Relaxed point defects in Cs3Ga3Te2S4 (C2/c)

Each is one defect in a periodic cell, named by the atoms that it adds and removes. Nearby atoms may have rearranged, and its site needn't be the most stable one. Unless it was free, the lattice is the bulk crystal's, which may come from another functional.

Ga in place of one Te atom (Cs18Ga19S24Te11, charge +1), relaxed in r2SCAN:
72
Lattice="0 12.8717 0 11.5546 6.4358 -0.0019 -0.3534 0 -17.1842" pbc="T T T"
Ga 1.104 1.689 -16.912
Te 4.514 7.641 -16.767
Te 8.422 14.5 -16.774
Ga 6.566 12.899 -15.753
Ga 2.73 6.206 -15.516
Cs 2.524 10.942 -15.464
Cs 10.212 11.29 -15.48
Ga 10.874 7.018 -15.361
Cs 6.367 4.519 -15.349
S 4.715 14.037 -15
S 1.035 7.554 -14.81
S 9.072 8.124 -14.514
S 7.157 11.811 -13.825
S 3.398 5.311 -13.536
S -0.18 12.144 -13.538
Ga 5.375 13.009 -13.041
Cs 1.693 2.214 -12.763
Ga 1.596 6.559 -12.815
Cs 5.493 8.473 -12.831
Cs 9.281 14.867 -12.82
Ga 9.534 6.794 -12.712
S 7.784 5.452 -12.075
S 3.719 11.737 -12.13
S -0.164 5.336 -12.032
S 5.979 14.235 -11.211
S 2.126 7.771 -10.977
S 9.989 7.786 -10.706
Ga 4.329 12.947 -10.269
Cs 8.373 11.107 -10.245
Cs 4.665 4.69 -10.148
Ga 0.427 6.482 -10.122
Ga 8.224 6.488 -10.06
Cs 0.7 11.163 -10.141
Te 2.517 1.613 -9.174
Te 10.124 14.409 -9.058
Te 6.32 7.962 -9.03
Te 4.902 11.4 -8.219
Te 1.037 4.945 -8.096
Te 8.67 17.774 -8.009
Ga 3.053 12.914 -7.169
Cs 10.44 8.223 -7.051
Ga 6.774 6.373 -6.98
Ga 10.733 12.866 -7.017
Cs 2.821 8.211 -6.932
Cs 6.662 14.644 -6.939
S 1.276 11.663 -6.42
S 5.035 5.066 -6.262
S 9.049 11.562 -6.161
S 3.611 13.997 -5.225
S 11.332 13.99 -5.097
S 7.213 7.472 -5.003
Cs 5.778 10.924 -4.456
Ga 1.858 12.719 -4.492
Cs 1.723 4.275 -4.394
Ga 5.542 6.077 -4.288
Ga 9.603 12.737 -4.285
Cs 9.811 17.251 -4.294
S 0.162 1.111 -3.591
S 7.839 13.977 -3.518
S 3.671 7.093 -3.396
S 2.429 11.48 -2.662
S 6.169 4.874 -2.421
S 10.152 11.634 -2.349
Cs 4.816 14.489 -1.893
Cs 8.583 8.2 -1.821
Ga 1.06 13.025 -1.689
Ga 4.424 6.009 -1.558
Ga 8.359 12.838 -1.592
Cs 0.862 8.12 -1.521
Te 6.509 11.255 -0.574
Te 2.516 4.376 -0.219
Te 10.771 18.269 -0.214

Ga in place of one Te atom (Cs18Ga19S24Te11, charge +3), loosely relaxed in r2SCAN:
72
Lattice="0 12.8717 0 11.5546 6.4358 -0.0019 -0.3534 0 -17.1842" pbc="T T T"
Te 4.549 7.686 -16.725
Te 8.427 14.442 -16.669
Ga 10.218 6.058 -15.576
Ga 6.577 12.859 -15.61
Ga 2.726 6.25 -15.531
Cs 2.727 11.014 -15.504
Cs 10.153 11.254 -15.397
Cs 6.208 4.405 -15.33
S 9.033 7.793 -14.957
S 1.028 7.566 -14.867
S 4.769 14.028 -14.821
S 7.124 11.738 -13.689
S 11.083 18.114 -13.739
S 3.255 5.168 -13.636
Ga 1.523 6.516 -12.869
Ga 9.406 6.694 -12.909
Ga 5.369 12.964 -12.863
Cs 5.271 8.514 -12.75
Cs 1.591 2.059 -12.736
Cs 9.165 14.847 -12.701
S 7.581 5.545 -12.217
S -0.238 5.339 -12.047
S 3.627 11.747 -12.02
S 2.136 7.705 -11.042
S 9.979 7.799 -11.045
S 5.955 14.109 -10.976
Ga 8.182 6.588 -10.235
Cs 8.321 11.207 -10.203
Cs 4.582 4.679 -10.129
Ga 0.427 6.461 -10.141
Cs 0.72 11.062 -10.126
Ga 4.226 12.873 -10.097
Te 6.362 8.087 -9.11
Te 2.439 1.574 -9.018
Te 10.196 14.418 -8.991
Te 8.697 17.808 -8.269
Te 1.044 4.898 -8.139
Te 4.669 11.334 -7.995
Ga 6.907 6.453 -7.128
Cs 10.438 8.305 -7.14
Cs 6.704 14.567 -7.1
Cs 2.8 8.142 -7.013
Ga 10.775 12.809 -6.994
Ga 2.986 13.01 -6.893
S 5.181 5.167 -6.323
S 9.071 11.54 -6.138
S 1.181 12.047 -5.804
S 7.525 7.48 -5.15
S 11.416 13.885 -5.053
S 3.843 14.137 -5.031
Cs 2.111 4.499 -4.551
Cs 9.545 17.009 -4.614
Ga 5.766 6.237 -4.416
Cs 5.946 10.851 -4.415
Ga 9.674 12.642 -4.236
Ga 2.13 13.077 -4.052
S 4.012 7.478 -3.524
S 7.934 13.907 -3.452
S 0.599 1.701 -2.934
S 6.303 5.051 -2.498
S 10.191 11.538 -2.282
S 2.617 11.805 -2.169
Cs 8.53 8.223 -1.79
Ga 4.662 6.339 -1.712
Cs 5.141 14.648 -1.706
Cs 0.894 7.998 -1.64
Ga 8.438 12.78 -1.517
Ga 0.806 12.829 -1.419
Ga 1.368 2.295 -0.553
Te 10.46 17.736 -0.618
Te 2.621 4.639 -0.526
Te 6.567 11.244 -0.464

Ga in place of one Te atom (Cs18Ga19S24Te11, charge -1), relaxed in r2SCAN:
72
Lattice="0 12.8717 0 11.5546 6.4358 -0.0019 -0.3534 0 -17.1842" pbc="T T T"
Te 4.526 7.895 -16.752
Te 8.428 14.482 -16.698
Ga 6.616 12.852 -15.691
Cs 6.903 5.028 -15.623
Ga 2.766 6.34 -15.593
Cs 2.381 11.104 -15.613
Ga 10.973 6.865 -15.367
Cs 10.222 11.188 -15.42
S 4.793 13.987 -14.912
S 1.04 7.601 -14.752
S 8.972 7.86 -14.488
S 7.218 11.734 -13.775
S 3.433 5.293 -13.67
S 11.214 18.2 -13.486
Ga 5.439 12.94 -12.985
Cs 1.671 2.015 -12.886
Cs 5.611 8.43 -12.943
Cs 9.43 14.972 -12.913
Ga 1.663 6.501 -12.846
Ga 9.484 6.566 -12.717
S 3.774 11.662 -12.078
S -0.059 5.225 -12.015
S 7.692 5.292 -11.986
S 6.056 14.146 -11.148
S 2.202 7.665 -10.962
S 9.98 7.638 -10.733
Cs 4.596 4.671 -10.29
Cs 8.389 11.062 -10.315
Ga 4.383 12.885 -10.226
Ga 0.484 6.407 -10.119
Cs 0.749 11.093 -10.14
Ga 8.215 6.379 -10.034
Te 2.569 1.584 -9.164
Te 6.322 7.911 -9.059
Te 10.14 14.358 -9.142
Te 4.99 11.385 -8.151
Te 1.044 4.942 -8.01
Te 8.707 17.729 -7.932
Ga 3.097 12.883 -7.132
Ga 6.804 6.376 -6.969
Cs 10.541 8.151 -7.038
Ga 10.71 12.903 -7.017
Cs 2.845 8.209 -6.863
Cs 6.663 14.65 -6.863
S 1.333 11.593 -6.467
S 5.061 5.105 -6.203
S 9.018 11.62 -6.154
S 3.615 13.943 -5.174
S 11.24 14.118 -5.138
S 7.27 7.533 -5.038
Ga 1.83 12.635 -4.484
Ga 5.569 6.198 -4.263
Cs 5.624 10.888 -4.307
Ga 9.545 12.832 -4.292
Cs 1.693 4.277 -4.228
Cs 9.625 17.358 -4.081
S 0.132 1.019 -3.696
S 7.762 14.022 -3.474
S 3.744 7.316 -3.442
S 2.396 11.348 -2.707
S 6.143 5.031 -2.373
S 10.164 11.742 -2.383
Cs 8.715 8.332 -1.902
Ga 8.358 12.885 -1.568
Ga 1.125 13.025 -1.627
Cs 4.737 14.59 -1.605
Ga 4.381 6.216 -1.533
Cs 0.828 8.253 -1.541
Te 6.548 11.267 -0.564
Te 2.51 4.706 -0.386
Te 10.6 18.165 -0.367
Ga 0.502 1.97 -0.075

Ga in place of one Te atom (Cs18Ga19S24Te11, charge -3), relaxed in r2SCAN:
72
Lattice="0 12.8717 0 11.5546 6.4358 -0.0019 -0.3534 0 -17.1842" pbc="T T T"
Te 1.769 3.985 -17.093
Te 8.742 14.303 -16.811
Te 4.337 7.615 -16.746
Ga 1.614 1.224 -16.529
Cs 6.759 4.786 -15.746
Ga 2.721 5.923 -15.59
Ga 10.87 6.904 -15.626
Ga 6.844 13.002 -15.541
Cs 2.334 10.66 -15.407
Cs 10.164 10.892 -15.37
S 0.997 7.273 -14.685
S 8.728 7.715 -14.749
S 5.412 14.485 -14.569
S 7.42 11.843 -13.606
S 11.184 18.262 -13.618
S 3.581 5.197 -13.534
Cs 1.871 1.996 -13.087
Cs 5.603 8.422 -13.072
Cs 9.496 14.983 -12.989
Ga 9.406 6.568 -12.924
Ga 1.758 6.33 -12.78
Ga 5.733 13.14 -12.781
S 7.661 5.294 -12.083
S 3.941 11.856 -12.122
S 0.081 5.051 -11.837
S 9.931 7.739 -10.991
S 2.295 7.595 -10.929
S 6.237 14.145 -10.792
Cs 0.733 11.207 -10.267
Cs 4.672 4.707 -10.183
Ga 8.219 6.475 -10.201
Cs 8.456 11.156 -10.185
Ga 4.396 12.947 -10.15
Ga 0.597 6.346 -10.036
Te 2.485 1.63 -9.265
Te 6.38 8.045 -9.176
Te 10.325 14.438 -9.123
Te 4.808 11.429 -8.053
Te 8.743 17.796 -8.13
Te 1.047 4.929 -7.846
Ga 6.906 6.493 -7.087
Ga 2.92 13.014 -7.12
Cs 10.477 8.238 -6.975
Cs 2.77 8.277 -7.023
Ga 10.686 12.931 -6.992
Cs 6.563 14.777 -6.883
S 5.127 5.303 -6.367
S 1.176 11.757 -6.379
S 8.83 11.756 -6.346
S 3.387 14.245 -5.269
S 7.555 7.584 -5.199
S 11.118 14.011 -5.01
Ga 5.66 6.47 -4.408
Ga 1.697 12.87 -4.41
Cs 5.671 10.944 -4.266
Ga 9.335 12.728 -4.338
Cs 9.462 17.368 -4.084
Cs 1.51 4.368 -3.927
S 4.073 7.939 -3.857
S 11.477 7.588 -3.606
S 7.647 13.971 -3.435
S 6.18 5.162 -2.645
S 9.714 11.341 -2.574
S 2.466 11.751 -2.64
Ga 3.959 6.108 -1.935
Cs 1.243 8.432 -1.819
Cs 4.661 14.695 -1.783
Cs 8.291 7.986 -1.586
Ga 8.23 12.745 -1.549
Ga 0.9 13.269 -1.496
Te 10.692 17.899 -0.399
Te 6.36 11.392 -0.277

Ga in place of one Te atom (Cs18Ga19S24Te11, charge +2, atomic moments summing to 0.6 μB), relaxed in r2SCAN:
72
Lattice="0 12.8717 0 11.5546 6.4358 -0.0019 -0.3534 0 -17.1842" pbc="T T T"
Te 4.606 7.738 -16.668
Te 8.517 14.384 -16.615
Ga 10.157 5.961 -15.599
Ga 2.728 6.255 -15.612
Cs 2.654 11.043 -15.639
Ga 6.636 12.816 -15.592
Cs 6.258 4.455 -15.373
Cs 10.184 11.144 -15.24
S 1.019 7.55 -14.87
S 8.91 7.634 -14.929
S 4.824 13.995 -14.825
S 11.05 18.036 -13.75
S 3.246 5.141 -13.694
S 7.143 11.684 -13.657
Ga 1.545 6.482 -12.905
Ga 9.368 6.575 -12.903
Ga 5.387 12.926 -12.867
Cs 1.58 1.981 -12.833
Cs 5.301 8.456 -12.829
Cs 9.195 14.839 -12.739
S 7.576 5.409 -12.144
S -0.205 5.302 -12.029
S 3.633 11.717 -12.042
S 2.16 7.669 -11.062
S 9.959 7.726 -11.07
S 5.961 14.082 -10.98
Cs 4.575 4.661 -10.18
Ga 8.191 6.521 -10.207
Cs 0.704 11.052 -10.174
Cs 8.354 11.155 -10.173
Ga 0.46 6.442 -10.145
Ga 4.228 12.844 -10.116
Te 2.413 1.52 -9.053
Te 6.355 8.033 -9.127
Te 10.212 14.409 -9.023
Te 8.765 17.835 -8.176
Te 1.062 4.893 -8.122
Te 4.743 11.34 -8.008
Ga 6.942 6.484 -7.079
Cs 6.717 14.609 -7.066
Ga 10.802 12.832 -7.005
Cs 2.852 8.174 -6.938
Cs 10.545 8.252 -6.913
Ga 3.007 12.975 -6.91
S 5.237 5.198 -6.261
S 9.073 11.585 -6.162
S 1.274 11.907 -5.836
S 7.52 7.565 -5.13
S 11.441 13.912 -5.066
S 3.801 14.168 -5.087
Cs 2.172 4.549 -4.529
Cs 9.587 17.125 -4.473
Ga 5.789 6.3 -4.341
Cs 5.83 10.88 -4.321
Ga 9.706 12.662 -4.265
Ga 2.083 13.091 -4.079
S 4.039 7.517 -3.453
S 8.002 13.901 -3.396
S 0.394 1.652 -3.216
S 6.331 5.102 -2.458
S 10.261 11.51 -2.327
S 2.657 11.987 -2.173
Cs 8.379 8.036 -1.69
Cs 5.101 14.645 -1.67
Ga 4.58 6.28 -1.617
Cs 0.958 8.044 -1.591
Ga 8.501 12.754 -1.474
Ga 0.942 13.207 -1.294
Ga 0.291 3.013 -1.05
Te 10.629 17.818 -0.683
Te 2.716 4.613 -0.549
Te 6.638 11.216 -0.462

Ga in place of one Te atom (Cs18Ga19S24Te11, charge -2, atomic moments summing to 0.4 μB), relaxed in r2SCAN:
72
Lattice="0 12.8717 0 11.5546 6.4358 -0.0019 -0.3534 0 -17.1842" pbc="T T T"
Te 1.893 3.999 -17.17
Te 8.734 14.309 -16.83
Te 4.373 7.656 -16.717
Ga 1.248 1.441 -16.629
Cs 6.691 4.762 -15.696
Ga 2.736 5.984 -15.585
Ga 6.827 12.995 -15.571
Ga 10.828 6.798 -15.514
Cs 2.346 10.716 -15.442
Cs 10.234 10.968 -15.365
S 1.008 7.289 -14.691
S 8.82 7.743 -14.726
S 5.314 14.426 -14.628
S 3.558 5.163 -13.572
S 7.418 11.855 -13.639
S 11.198 18.28 -13.596
Cs 1.901 1.998 -13.06
Cs 5.633 8.401 -13.047
Cs 9.477 14.953 -12.953
Ga 9.417 6.599 -12.856
Ga 1.756 6.321 -12.779
Ga 5.707 13.123 -12.809
S 7.668 5.327 -12.074
S 3.918 11.851 -12.134
S 0.07 5.052 -11.86
S 2.313 7.563 -10.933
S 9.948 7.743 -10.94
S 6.227 14.155 -10.836
Cs 4.671 4.719 -10.171
Ga 8.221 6.479 -10.157
Cs 0.72 11.235 -10.195
Cs 8.457 11.16 -10.168
Ga 4.394 12.953 -10.171
Ga 0.599 6.333 -10.038
Te 2.502 1.654 -9.266
Te 6.387 8.052 -9.144
Te 10.341 14.436 -9.123
Te 4.795 11.423 -8.074
Te 8.745 17.781 -8.11
Te 1.042 4.908 -7.851
Ga 6.911 6.48 -7.075
Ga 2.93 13.021 -7.141
Cs 2.792 8.228 -7.011
Cs 10.471 8.239 -6.953
Ga 10.69 12.918 -6.992
Cs 6.555 14.761 -6.924
S 8.832 11.74 -6.351
S 1.171 11.778 -6.38
S 5.128 5.293 -6.348
S 3.41 14.234 -5.27
S 7.556 7.557 -5.171
S 11.14 13.988 -5.005
Ga 5.658 6.441 -4.396
Ga 1.73 12.874 -4.441
Cs 5.725 10.904 -4.307
Ga 9.347 12.713 -4.346
Cs 9.39 17.369 -4.083
Cs 1.54 4.393 -3.941
S 4.08 7.923 -3.833
S -0.01 1.143 -3.52
S 7.653 13.963 -3.459
S 2.494 11.724 -2.656
S 6.118 5.147 -2.603
S 9.719 11.33 -2.57
Ga 3.948 6.155 -1.903
Cs 1.272 8.471 -1.865
Cs 4.684 14.653 -1.849
Cs 8.233 8 -1.619
Ga 8.229 12.75 -1.573
Ga 0.955 13.136 -1.544
Te 10.707 17.95 -0.355
Te 6.349 11.393 -0.304

Ga in place of one Cs atom (Cs17Ga19S24Te12, charge +2), relaxed in r2SCAN:
72
Lattice="0 12.8717 0 11.5546 6.4358 -0.0019 -0.3534 0 -17.1842" pbc="T T T"
Te 8.606 14.792 -17.061
Te 0.659 1.447 -17.01
Te 4.631 8.028 -16.868
Cs 10.365 11.263 -15.71
Ga 2.848 6.497 -15.602
Cs 6.563 4.874 -15.355
Ga 10.542 6.646 -15.391
Cs 2.605 11.139 -15.413
Ga 6.952 13.409 -15.401
S 1.119 7.785 -14.908
S 8.826 7.909 -14.714
S 5.168 14.491 -14.623
S 3.421 5.482 -13.644
S -0.255 12.195 -13.503
S 7.769 12.427 -13.511
Cs 1.776 2.249 -12.886
Ga 1.628 6.739 -12.935
Cs 5.481 8.489 -12.794
Ga 9.378 6.812 -12.729
Ga 5.746 13.34 -12.71
Ga 9.718 14.115 -12.58
S -0.221 5.525 -12.224
S 4.109 11.838 -12.187
S 7.646 5.498 -12.079
S 2.149 7.803 -11.008
S 9.828 7.904 -10.804
S 6.083 14.278 -10.703
Cs 0.512 11.052 -10.261
Cs 4.577 4.656 -10.153
Ga 0.422 6.533 -10.21
Ga 8.119 6.53 -10.099
Cs 8.232 11.06 -10.079
Ga 4.348 12.88 -10.142
Te 10.012 14.373 -9.253
Te 2.373 1.437 -9.198
Te 6.208 7.943 -9.014
Te 0.93 4.883 -8.255
Te 4.768 11.268 -8.108
Te 8.653 17.741 -8.133
Ga 10.61 12.814 -7.191
Ga 2.887 12.773 -7.128
Ga 6.817 6.342 -7.018
Cs 2.755 8.124 -6.966
Cs 10.449 8.101 -7.031
Cs 6.551 14.559 -7.025
S 1.165 11.461 -6.347
S 8.958 11.47 -6.312
S 5.125 5.016 -6.195
S 11.181 13.952 -5.257
S 3.387 13.895 -5.165
S 7.397 7.439 -5.071
Ga 9.511 12.642 -4.458
Cs 1.78 4.279 -4.419
Cs 5.676 10.627 -4.373
Ga 1.719 12.534 -4.441
Cs 9.414 17.103 -4.401
Ga 5.69 6.132 -4.305
S 11.417 7.182 -3.562
S 7.67 13.791 -3.627
S 3.875 7.296 -3.502
S 2.348 11.382 -2.523
S 10.129 11.589 -2.491
S 6.296 5.031 -2.369
Cs 4.754 14.522 -1.773
Cs 0.996 8.053 -1.743
Ga 0.636 12.579 -1.735
Ga 8.456 12.887 -1.728
Ga 4.563 6.258 -1.592
Cs 8.571 8.086 -1.63
Te 2.778 4.728 -0.323
Te 6.909 11.571 -0.053
Te 10.552 17.57 -0.058
